Relaxed structures from a DFT study of these cases:
- an O vacancy with added NH near the interface of amorphous Al2O3 on amorphous InGaZnO4
- an O vacancy near the interface of amorphous Al2O3 on amorphous InGaZnO4

They can include metastable forms and reference structures, such as a clean host or a free molecule. Learned potentials proposed many of the starting structures, and made any amorphous part.

A periodic cell (Al52Ga20HIn20NO157Zn20, charge +1, net moment 1 μB), relaxed in r2SCAN:
271
Lattice="11 0 0 0 11 0 0 0 25.6374" pbc="T T T"
O 7.573 9.479 0.23
O 0.278 9.921 0.244
Ga 8.297 3.739 0.299
In 2.576 3.954 0.475
Zn 6.941 0.253 0.681
Zn 3.549 0.548 0.658
O 5.73 7.183 0.685
Ga 5.694 5.296 1.073
O 8.97 5.322 1.075
In 10.946 6.148 1.136
In 3.581 7.513 1.072
O 1.39 7.721 1.134
In 9.411 9.092 1.054
O 5.859 3.24 1.179
O 3.841 5.385 1.319
O 3.103 2.216 1.63
O 9.063 2.671 1.633
Zn 10.971 2.9 1.628
O 3.343 9.827 1.584
O 0.406 0.981 1.74
Zn 1.468 9.644 1.839
O 0.904 4.485 2.177
O 5.841 0.314 2.365
O 9.629 7.532 2.542
O 8.785 10.608 2.473
Ga 5.79 2.14 2.583
O 6.394 5.548 2.899
Zn 8.458 5.784 2.919
Ga 10.36 0.319 3.082
O 4.294 7.713 3.075
Ga 2.837 2.033 3.416
Zn 8.832 2.885 3.526
O 0.383 9.735 3.487
In 4.263 9.896 3.476
O 1.068 6.734 3.742
O 7.118 2.145 3.883
O 4.588 2.713 3.909
Zn 4.978 4.705 3.982
Ga 1.331 4.884 3.953
Ga 10.733 7.985 3.965
O 2.902 0.378 4.147
In 7.383 10.94 4.142
In 6.057 7.368 4.227
O 9.282 4.57 4.294
Zn 2.906 7.12 4.297
O 1.625 3.004 4.352
O 6.021 9.416 4.449
O 10.078 1.475 4.492
O 3.193 5.173 4.561
Zn 1.582 10.216 5.012
O 7.889 6.945 5.085
O 2.935 8.867 5.103
Ga 5.718 2.4 5.515
O 8.768 10.069 5.494
Zn 0.06 2.947 5.634
O 6.12 4.25 5.683
O 10.637 8.114 5.772
O 0.809 4.867 5.869
O 6.608 0.882 5.971
In 8.234 5.064 5.993
O 4.939 6.894 5.991
In 2.736 3.934 6.301
In 9.768 0.53 6.52
O 4.136 2.275 6.58
In 8.682 8.27 6.637
Zn 0.338 6.527 6.671
O 0.814 10.716 6.726
In 3.83 8.345 6.92
Zn 2.725 0.869 7.1
O 1.466 2.435 7.12
O 9.724 2.588 7.073
Zn 5.317 5.467 7.2
O 4.135 10.395 7.336
O 9.478 6.285 7.399
O 1.742 7.67 7.583
In 6.341 10.806 7.694
O 7.013 8.782 7.797
N 7.537 4.433 7.93
Ga 0.786 9.27 7.89
O 3.861 4.456 7.995
O 8.428 0.362 8.193
Ga 4.365 2.67 8.533
O 6.053 1.867 8.637
In 8.113 2.481 8.576
H 6.926 5.024 8.563
O 10.089 9.009 8.606
In 0.312 2.938 8.792
O 4.198 8.29 9.034
O 3.289 1.132 9.124
Zn 9.064 5.494 9.105
O 5.804 6.036 9.102
Ga 3.866 10.18 9.258
O 1.934 9.692 9.351
O 10.958 1.021 9.517
Zn 2.21 7.544 9.543
In 6.297 8.07 9.628
O 9.553 3.755 9.688
O 5.685 10.376 9.82
O 1.702 3.841 10.011
Ga 9.968 7.911 10.146
In 9.337 10.924 10.066
Zn 1.642 0.43 10.158
O 8.316 7.001 10.182
O 4.523 3.387 10.341
Ga 4.621 5.25 10.291
O 0.394 6.796 10.285
Zn 6.072 1.274 10.542
O 8.048 1.527 10.598
O 3.156 6.391 10.74
Ga 2.89 2.954 11.197
O 9.76 9.343 11.319
In 1.188 5.268 11.591
O 2.183 1.355 11.704
In 9.189 2.804 11.804
O 3.408 9.356 11.78
O 5.438 5.907 11.908
Ga 4.23 7.499 11.924
O 5.922 8.448 11.918
Zn 7.541 6.266 11.957
O 5.21 1.214 12.227
O 10.978 3.616 12.283
O 8.147 4.534 12.385
Zn 5.037 10.307 12.359
O 2.863 4.215 12.508
O 10.115 0.994 12.734
Ga 0.934 1.236 13.037
Ga 9.818 8.924 13.135
O 8.318 7.737 13.195
Ga 2.319 9.108 13.297
Zn 4.37 4.896 13.406
O 0.573 8.257 13.378
O 3.299 7.349 13.472
O 0.584 5.599 13.614
Ga 5.942 2.032 13.665
O 7.806 2.171 13.725
Ga 6.708 8.42 13.754
O 1.548 10.725 13.892
O 5.894 3.84 13.974
Al 7.764 4.063 14.046
O 6.268 10.177 14.032
Al 0.087 3.979 14.081
O 0.991 2.473 14.338
Al 0.666 6.973 14.624
O 9.513 9.915 14.627
In 9.322 1.045 14.789
O 9.443 3.781 14.833
O 7.485 5.583 15.017
O 3.158 9.231 15.072
O 5.757 7.602 15.203
O 5.334 1.445 15.349
O 4.152 5.69 15.314
Al 3.677 7.505 15.302
O 10.234 7.231 15.601
Al 1.986 10.429 15.631
Al 6.192 10.918 15.643
O 2.005 6.772 15.705
O 3.092 3.398 15.814
Al 5.848 5.688 15.816
O 0.685 4.261 16.038
Al 8.67 6.483 16.033
Al 1.432 2.51 16.077
Al 2.475 5.047 16.064
Al 9.865 8.963 16.114
O 7.828 0.308 16.204
O 2.276 0.99 16.298
Al 4.613 2.751 16.397
O 8.208 8.229 16.355
O 0.518 9.65 16.355
O 10.546 1.861 16.47
Al 9.821 3.559 16.66
O 5.766 4.091 16.747
O 5.551 9.741 16.776
Al 6.536 8.212 16.924
O 8.085 2.797 17.233
O 8.938 5.135 17.179
O 3.976 7.657 17.277
O 6.654 6.383 17.358
Al 7.29 4.314 17.616
O 2.763 10.159 17.692
Al 7.903 1.14 17.765
O 2.53 5.21 17.836
Al 4.22 9.301 17.843
O 4.316 1.933 17.917
O 1.556 2.579 18.044
Al 2.656 1.05 18.136
Al 1.023 9.582 18.066
Al 2.752 6.872 18.326
O 10.332 3.509 18.485
O 10.19 9.089 18.498
O 6.493 0.525 18.641
Al 10.896 1.781 18.622
Al 1.171 4.302 18.634
O 1.39 7.945 18.556
O 9.332 0.8 18.739
O 6.755 8.498 18.705
O 0.887 0.2 18.815
O 0.131 5.743 18.878
Al 7.215 6.782 19.138
Al 9.47 5.044 19.202
O 7.478 4.739 19.323
O 8.955 6.833 19.313
Al 10.708 7.434 19.256
Al 5.131 1.514 19.464
O 4.567 9.342 19.631
Al 9.488 10.285 19.632
Al 6.394 9.966 19.787
O 3.352 0.892 19.881
O 3.472 6.737 19.939
O 1.891 4.24 20.337
O 5.963 6.39 20.346
O 0.456 1.914 20.43
O 5.995 2.805 20.449
O 8.007 10.165 20.504
Al 0.984 0.198 20.703
Al 4.855 7.763 20.739
Al 6.164 4.626 20.781
O 2.083 9.76 20.845
O 5.581 0.353 20.878
O 9.777 4.713 20.935
Al 3.772 10.477 20.941
O 0.114 7.482 20.988
Al 2.958 5.474 21.054
O 10.46 10.351 21.06
Al 1.304 2.995 21.466
O 6.208 8.778 21.465
O 4.389 4.58 21.638
Al 6.603 1.661 21.812
Al 0.062 5.787 21.802
Al 1.673 8.173 21.763
O 3.622 8.232 22.008
O 1.829 6.279 22.149
Al 7.6 9.616 22.134
O 8.271 2.34 22.242
O 7.198 4.856 22.297
Al 8.88 4.189 22.38
O 1.002 0.471 22.52
O 2.7 2.455 22.493
O 0.439 3.969 22.628
O 3.877 10.931 22.759
Al 4.15 3.369 22.91
Al 10.616 10.239 22.855
O 7.002 0.105 23.012
O 9.07 9.079 22.988
O 5.618 2.398 23.126
O 9.802 5.94 23.091
Al 2.473 0.852 23.295
O 0.775 8.859 23.271
O 5.036 6.443 23.638
Al 4.153 7.911 23.636
Al 6.59 5.757 23.706
Al 5.36 10.83 23.743
Al 9.287 7.463 23.758
Al 8.702 1.712 23.861
O 10.005 0.532 24.181
O 9.315 3.539 24.202
O 7.591 7.162 24.197
Al 0.1 3.94 24.32
O 5.366 9.125 24.261
O 4.067 3.479 24.681
O 2.835 8.054 24.771
O 2.144 0.543 24.958
Al 5.721 2.652 25.015
Al 1.051 8.405 25.009
O 6.697 4.601 25.091
O 5.206 0.816 25.233
O 7.511 1.955 25.183
O 1.003 5.154 25.203
O 10.271 7.671 25.23
Al 6.564 8.214 25.204
O 0.582 2.587 25.348
Al 0.44 0.752 25.495

A periodic cell (Al52Ga20HIn20NO157Zn20, charge +1, net moment 1 μB), relaxed in r2SCAN:
271
Lattice="11 0 0 0 11 0 0 0 25.6374" pbc="T T T"
O 7.545 9.491 0.238
Ga 8.313 3.727 0.309
O 0.286 9.915 0.25
In 2.568 3.939 0.515
Zn 3.551 0.565 0.698
O 5.669 7.186 0.656
Zn 6.983 0.287 0.755
Ga 5.75 5.3 1.014
In 9.396 9.111 1.033
O 8.966 5.329 1.053
In 3.559 7.503 1.109
O 5.903 3.244 1.188
In 10.941 6.149 1.174
O 1.39 7.719 1.166
O 3.894 5.3 1.493
Zn 10.995 2.898 1.649
O 0.394 0.968 1.742
O 3.064 2.216 1.669
O 9.078 2.667 1.652
O 3.328 9.857 1.65
Zn 1.443 9.648 1.871
O 0.902 4.496 2.211
O 5.897 0.429 2.435
O 8.736 10.655 2.426
O 9.598 7.578 2.519
Ga 5.847 2.253 2.682
O 6.375 5.559 2.827
Zn 8.424 5.848 2.88
Ga 10.312 0.327 3.064
O 4.17 7.659 3.111
Ga 2.866 2.08 3.476
Zn 8.911 2.923 3.548
Zn 4.579 4.796 3.5
O 0.331 9.747 3.518
In 4.209 9.888 3.553
O 0.928 6.725 3.786
O 4.571 2.834 3.913
O 7.15 2.342 4.01
Ga 10.632 8.012 4.005
Ga 1.157 4.877 4.051
In 7.3 10.946 4.122
O 2.919 0.437 4.247
O 9.434 4.655 4.183
In 5.968 7.268 4.204
Zn 2.747 7.159 4.333
O 6.019 9.329 4.315
O 1.576 3.013 4.362
O 10.075 1.461 4.5
O 3.054 5.229 4.61
O 7.878 6.932 4.941
Zn 1.528 10.31 5.026
O 2.835 8.913 5.105
O 8.706 10.04 5.41
O 5.915 4.633 5.502
Ga 5.911 2.618 5.614
Zn 0.219 2.809 5.739
In 8.278 5.057 5.845
O 10.521 8.065 5.824
O 6.379 0.809 5.855
O 0.777 4.855 6.02
O 4.861 7.045 5.999
In 2.812 4.084 6.418
In 9.742 0.452 6.463
In 8.539 8.233 6.547
O 4.263 2.471 6.66
O 0.738 10.701 6.743
Zn 0.166 6.496 6.774
N 7.248 3.547 6.936
In 3.707 8.407 6.936
Zn 2.884 0.976 7.093
O 9.894 2.468 7.134
O 1.623 2.487 7.21
Zn 5.361 5.688 7.197
O 9.17 6.227 7.416
O 4.098 10.425 7.359
H 6.623 4.022 7.59
O 1.666 7.666 7.616
In 6.31 10.813 7.642
O 6.959 8.782 7.751
Ga 0.762 9.288 7.932
O 8.42 0.287 8.132
O 3.992 4.617 8.134
In 8.162 2.375 8.527
Ga 4.434 2.698 8.604
O 6.094 1.835 8.73
O 10.097 9.025 8.705
In 0.243 3.022 8.802
O 6.194 5.915 9.021
O 4.238 8.261 9.015
Zn 8.37 5.539 9.102
O 3.365 1.147 9.167
Ga 3.88 10.173 9.304
O 1.957 9.73 9.35
O 9.277 3.855 9.544
O 10.933 1.125 9.618
Zn 2.218 7.548 9.565
In 6.342 8.117 9.64
O 5.722 10.33 9.795
O 1.661 3.896 9.997
In 9.391 10.852 10.013
Zn 1.662 0.518 10.102
Ga 4.72 5.269 10.124
Ga 9.987 7.886 10.22
O 8.28 7.125 10.277
O 4.535 3.416 10.379
O 0.468 6.867 10.374
Zn 6.14 1.178 10.589
O 8.105 1.435 10.585
O 3.258 6.384 10.663
Ga 2.877 3.015 11.188
O 9.799 9.348 11.373
In 1.164 5.291 11.614
O 2.183 1.408 11.691
In 9.162 2.777 11.785
O 5.497 5.91 11.807
O 3.418 9.35 11.752
Ga 4.267 7.479 11.889
Zn 7.55 6.281 12.02
O 5.93 8.466 11.958
O 5.221 1.19 12.238
O 10.94 3.629 12.252
O 8.16 4.533 12.391
Zn 5.013 10.294 12.432
O 2.83 4.26 12.518
O 10.119 1.016 12.786
Ga 0.944 1.245 13.028
Ga 9.833 8.947 13.182
Zn 4.39 4.921 13.342
O 8.337 7.743 13.251
Ga 2.325 9.089 13.274
O 3.331 7.333 13.44
O 0.585 8.258 13.413
O 0.532 5.604 13.63
Ga 5.932 2.039 13.668
O 7.794 2.171 13.721
Ga 6.722 8.432 13.78
O 1.58 10.729 13.861
O 5.887 3.854 13.952
Al 7.767 4.056 14.045
Al 0.065 3.97 14.064
O 6.273 10.184 14.062
O 1.004 2.491 14.329
Al 0.655 6.97 14.651
O 9.527 9.922 14.681
In 9.323 1.055 14.806
O 9.439 3.76 14.842
O 7.492 5.577 15.022
O 3.169 9.222 15.05
O 5.759 7.599 15.213
O 4.161 5.684 15.3
Al 3.691 7.497 15.285
O 5.334 1.453 15.355
Al 1.998 10.431 15.601
O 2.021 6.766 15.692
O 10.246 7.237 15.653
Al 6.197 10.93 15.666
O 3.095 3.394 15.823
Al 5.851 5.682 15.813
Al 8.671 6.489 16.042
Al 1.435 2.51 16.074
O 0.686 4.26 16.055
Al 2.484 5.044 16.061
O 7.83 0.326 16.221
Al 9.876 8.969 16.178
O 2.279 0.984 16.294
Al 4.616 2.754 16.404
O 8.204 8.23 16.366
O 0.552 9.647 16.351
O 10.56 1.863 16.483
Al 9.837 3.564 16.668
O 5.776 4.088 16.745
O 5.559 9.744 16.789
Al 6.534 8.207 16.932
O 8.946 5.138 17.186
O 8.095 2.805 17.252
O 3.982 7.66 17.282
O 6.658 6.375 17.363
Al 7.297 4.322 17.618
O 2.787 10.169 17.708
Al 7.91 1.15 17.783
O 2.539 5.214 17.837
O 4.327 1.933 17.924
Al 4.233 9.298 17.859
Al 2.669 1.051 18.136
O 1.568 2.575 18.05
Al 1.053 9.589 18.058
Al 2.76 6.873 18.331
O 10.346 3.511 18.496
O 10.185 9.091 18.458
Al 10.908 1.782 18.624
Al 1.181 4.301 18.634
O 1.397 7.952 18.561
O 6.501 0.527 18.656
O 6.754 8.492 18.715
O 0.893 0.196 18.822
O 9.342 0.803 18.75
O 0.143 5.745 18.883
Al 7.22 6.779 19.146
Al 9.48 5.045 19.205
O 7.482 4.743 19.33
O 8.963 6.837 19.316
Al 10.717 7.435 19.25
Al 5.137 1.516 19.476
O 4.576 9.343 19.648
Al 9.5 10.281 19.629
Al 6.403 9.964 19.797
O 3.36 0.899 19.892
O 3.476 6.739 19.948
O 1.899 4.239 20.342
O 0.469 1.913 20.44
O 5.967 6.391 20.357
O 5.998 2.806 20.466
O 8.02 10.157 20.508
Al 0.996 0.197 20.707
Al 6.17 4.626 20.787
Al 4.861 7.765 20.753
O 5.589 0.354 20.89
O 9.785 4.715 20.94
O 2.098 9.763 20.857
O 0.121 7.49 20.986
Al 3.784 10.487 20.954
Al 2.963 5.475 21.061
O 10.475 10.34 21.058
Al 1.312 3 21.477
O 6.217 8.777 21.479
O 4.392 4.581 21.656
Al 6.601 1.664 21.831
Al 0.064 5.794 21.803
Al 1.681 8.175 21.767
O 3.624 8.227 22.023
Al 7.607 9.621 22.143
O 1.83 6.281 22.153
O 8.273 2.341 22.254
O 7.21 4.858 22.297
Al 8.892 4.188 22.387
O 1.01 0.469 22.53
O 2.701 2.467 22.524
O 0.444 3.976 22.639
O 3.886 10.94 22.773
Al 4.152 3.384 22.941
Al 10.628 10.235 22.858
O 7.004 0.107 23.026
O 9.079 9.082 22.998
O 9.803 5.946 23.095
O 5.613 2.397 23.152
Al 2.478 0.854 23.311
O 0.788 8.857 23.282
O 5.039 6.438 23.639
Al 6.601 5.768 23.693
Al 4.148 7.903 23.651
Al 9.29 7.465 23.77
Al 5.364 10.837 23.77
Al 8.713 1.712 23.869
O 10.015 0.53 24.191
O 9.331 3.538 24.21
O 7.588 7.175 24.21
Al 0.115 3.947 24.335
O 5.348 9.128 24.266
O 4.079 3.506 24.72
O 2.835 8.023 24.8
O 2.156 0.543 24.976
Al 5.728 2.635 25.041
Al 1.049 8.397 25.023
O 6.712 4.611 25.077
O 7.526 1.959 25.193
O 1.022 5.156 25.233
O 10.278 7.668 25.238
Al 6.546 8.227 25.206
O 5.212 0.814 25.268
O 0.594 2.59 25.361
Al 0.448 0.75 25.504

A periodic cell (Al52Ga20HIn20NO157Zn20, charge +2), relaxed in r2SCAN:
271
Lattice="11 0 0 0 11 0 0 0 25.6374" pbc="T T T"
O 7.589 9.436 0.244
O 0.321 9.872 0.254
Ga 8.299 3.613 0.357
In 2.555 3.857 0.505
Zn 6.917 0.203 0.599
Zn 3.57 0.477 0.681
O 5.729 7.154 0.675
Ga 5.819 5.283 1.022
In 9.447 9.029 1.007
O 8.997 5.203 1.086
In 10.967 6.081 1.137
In 3.618 7.46 1.093
O 1.434 7.65 1.132
O 5.971 3.133 1.21
O 3.941 5.242 1.438
O 3.392 9.756 1.635
O 3.162 2.144 1.675
O 9.012 2.544 1.741
Zn 10.909 2.853 1.666
O 0.433 0.943 1.757
Zn 1.507 9.561 1.83
O 0.942 4.399 2.152
O 5.905 0.188 2.355
O 9.658 7.471 2.476
Ga 5.877 2.02 2.613
O 8.915 10.431 2.552
O 6.412 5.453 2.876
Zn 8.479 5.706 2.929
Ga 10.46 0.243 3.118
O 4.351 7.579 3.115
Zn 4.549 4.708 3.32
Ga 2.901 1.977 3.467
O 0.476 9.661 3.502
In 4.316 9.772 3.525
Zn 8.828 2.717 3.672
O 1.024 6.647 3.671
O 4.671 2.745 3.873
Ga 10.734 7.919 3.914
O 7.129 1.838 4.02
Ga 1.178 4.798 3.981
In 7.467 10.705 4.04
O 9.541 4.443 4.132
Zn 2.834 7.07 4.24
O 3.036 0.344 4.253
O 1.612 2.929 4.323
In 6.104 7.136 4.348
O 3.103 5.141 4.504
O 6.062 9.283 4.549
O 10.103 1.287 4.589
O 8.079 6.822 4.974
Zn 1.654 10.149 5.029
O 2.985 8.773 5.09
Ga 5.744 2.414 5.509
Zn 0.266 2.7 5.69
O 6.561 4.057 5.683
O 10.671 8.087 5.716
O 8.457 10.106 5.841
O 0.779 4.883 5.912
In 8.822 5.011 5.963
O 5.04 6.721 6.112
In 2.808 4.118 6.351
O 6.681 1.262 6.573
O 4.159 2.43 6.554
In 9.831 0.445 6.717
In 8.793 8.122 6.664
O 0.889 10.729 6.707
Zn 0.439 6.576 6.783
In 3.937 8.259 6.899
Zn 2.885 0.946 6.989
O 9.823 2.596 7.028
N 7.198 4.283 7.082
O 1.593 2.552 7.212
O 4.283 10.359 7.18
Zn 5.692 5.516 7.495
O 9.542 6.25 7.537
In 6.693 10.445 7.47
O 1.855 7.692 7.593
O 7.078 8.46 7.802
H 5.978 1.684 7.891
Ga 0.92 9.309 7.913
O 3.956 4.641 8.018
In 8.017 2.57 8.292
O 8.498 0.382 8.367
O 10.204 8.944 8.465
Ga 4.194 2.881 8.64
O 5.926 2.168 8.779
In 0.213 3.101 8.77
O 3.378 1.165 9.018
O 4.323 8.314 9.01
Zn 8.45 5.625 9.138
Ga 4.024 10.247 9.07
O 2.096 9.783 9.301
O 0.009 1.11 9.391
O 6.183 5.973 9.391
O 9.272 3.898 9.488
Zn 2.354 7.636 9.59
O 5.852 10.415 9.612
In 6.368 8.148 9.765
Zn 1.73 0.568 10.011
O 1.6 3.992 10.01
Ga 10.049 8.013 10.09
O 8.377 7.192 10.298
In 9.427 0.246 10.384
O 0.554 7.033 10.379
Zn 6.105 1.182 10.543
O 7.958 1.731 10.548
O 4.393 3.502 10.451
Ga 4.791 5.313 10.455
O 3.304 6.452 10.749
Ga 2.74 3.13 11.268
O 9.823 9.431 11.286
O 2.141 1.456 11.642
In 1.116 5.435 11.633
In 9.09 3.041 11.665
O 3.376 9.373 11.845
Ga 4.234 7.555 12.008
O 5.905 8.543 11.956
O 5.463 5.984 12.106
Zn 7.561 6.413 12.064
O 5.194 1.218 12.208
O 10.908 3.711 12.228
O 10.059 1.043 12.445
O 8.091 4.659 12.429
Zn 4.904 10.363 12.511
O 2.716 4.344 12.613
Ga 0.856 1.24 12.93
Ga 9.807 9.009 13.096
O 8.3 7.858 13.245
Ga 2.242 9.106 13.306
O 0.513 8.286 13.427
Zn 4.303 4.934 13.47
O 3.226 7.352 13.503
O 0.407 5.664 13.631
Ga 5.912 2.047 13.652
O 7.775 2.212 13.679
Ga 6.682 8.501 13.815
O 1.477 10.761 13.838
O 5.841 3.849 13.984
Al 0.002 4.008 14.055
Al 7.701 4.104 14.061
O 6.202 10.242 14.085
O 0.808 2.427 14.294
O 9.501 10.043 14.571
Al 0.572 7.002 14.675
In 9.274 1.157 14.772
O 9.373 3.771 14.839
O 7.441 5.631 15.028
O 3.073 9.262 15.075
O 5.702 7.651 15.222
Al 3.604 7.536 15.323
O 5.302 1.495 15.351
O 4.106 5.726 15.354
Al 1.9 10.476 15.59
O 1.938 6.782 15.717
O 10.158 7.3 15.656
Al 6.151 10.98 15.695
O 3.037 3.412 15.768
Al 5.809 5.745 15.832
Al 1.364 2.52 16.036
O 0.64 4.268 15.983
Al 2.42 5.059 16.059
Al 8.587 6.551 16.087
Al 9.793 9.054 16.062
O 7.805 0.354 16.21
O 2.231 1.017 16.271
O 8.133 8.338 16.316
Al 4.571 2.802 16.387
O 0.45 9.709 16.35
O 10.503 1.887 16.479
Al 9.786 3.587 16.667
O 5.728 4.144 16.761
O 5.495 9.791 16.807
Al 6.484 8.273 16.941
O 8.054 2.826 17.242
O 8.911 5.163 17.181
O 6.672 6.441 17.348
O 3.931 7.687 17.283
Al 7.263 4.338 17.619
O 2.715 10.2 17.702
Al 7.887 1.17 17.779
O 2.491 5.216 17.83
O 4.285 1.97 17.906
Al 4.159 9.331 17.859
O 1.522 2.598 18.032
Al 2.626 1.079 18.119
Al 0.976 9.609 18.059
Al 2.711 6.88 18.326
O 10.313 3.535 18.485
O 1.364 7.973 18.549
O 10.17 9.116 18.534
O 6.47 0.554 18.644
Al 10.873 1.803 18.635
Al 1.152 4.309 18.659
O 6.729 8.525 18.719
O 0.85 0.219 18.829
O 9.306 0.834 18.764
O 0.124 5.763 18.898
Al 9.454 5.067 19.2
Al 7.2 6.812 19.15
O 7.456 4.768 19.323
O 8.941 6.856 19.313
Al 10.693 7.461 19.263
Al 5.107 1.546 19.457
O 4.541 9.361 19.641
Al 9.476 10.316 19.652
Al 6.373 9.995 19.793
O 3.332 0.923 19.874
O 3.45 6.739 19.933
O 1.889 4.235 20.35
O 0.446 1.925 20.444
O 5.949 6.406 20.357
O 5.987 2.821 20.454
O 7.989 10.181 20.509
Al 0.969 0.205 20.711
Al 4.835 7.778 20.732
Al 6.163 4.638 20.785
O 5.56 0.376 20.88
O 9.77 4.717 20.926
O 2.079 9.77 20.86
Al 3.755 10.513 20.929
O 0.107 7.49 20.999
Al 2.956 5.476 21.06
O 10.444 10.367 21.086
Al 1.306 2.99 21.483
O 6.188 8.793 21.476
O 4.386 4.59 21.663
Al 6.6 1.671 21.81
Al 0.054 5.783 21.788
Al 1.675 8.167 21.762
O 3.61 8.189 22.021
Al 7.602 9.608 22.131
O 8.281 2.325 22.242
O 1.812 6.263 22.153
O 7.213 4.838 22.296
Al 8.905 4.17 22.383
O 1.002 0.475 22.538
O 2.7 2.464 22.53
O 0.4 3.935 22.635
O 3.869 10.919 22.756
Al 4.153 3.38 22.94
Al 10.627 10.223 22.869
O 7.002 0.095 23.013
O 9.069 9.056 22.996
O 5.621 2.399 23.141
O 9.801 5.907 23.091
Al 2.477 0.847 23.31
O 0.796 8.848 23.281
Al 4.169 7.875 23.636
Al 6.615 5.723 23.706
O 5.061 6.412 23.678
Al 9.3 7.434 23.749
Al 5.357 10.8 23.716
Al 8.726 1.685 23.849
O 10.018 0.494 24.209
O 9.322 3.492 24.233
O 7.613 7.123 24.22
Al 0.102 3.906 24.335
O 5.376 9.101 24.259
O 4.08 3.459 24.726
O 2.869 8.008 24.792
O 2.168 0.527 24.98
Al 5.731 2.611 25.026
Al 1.083 8.351 25
O 6.707 4.553 25.095
O 5.206 0.775 25.223
O 7.53 1.898 25.175
O 1.043 5.112 25.2
O 10.309 7.617 25.213
Al 6.573 8.187 25.192
O 0.584 2.558 25.386
Al 0.46 0.715 25.514
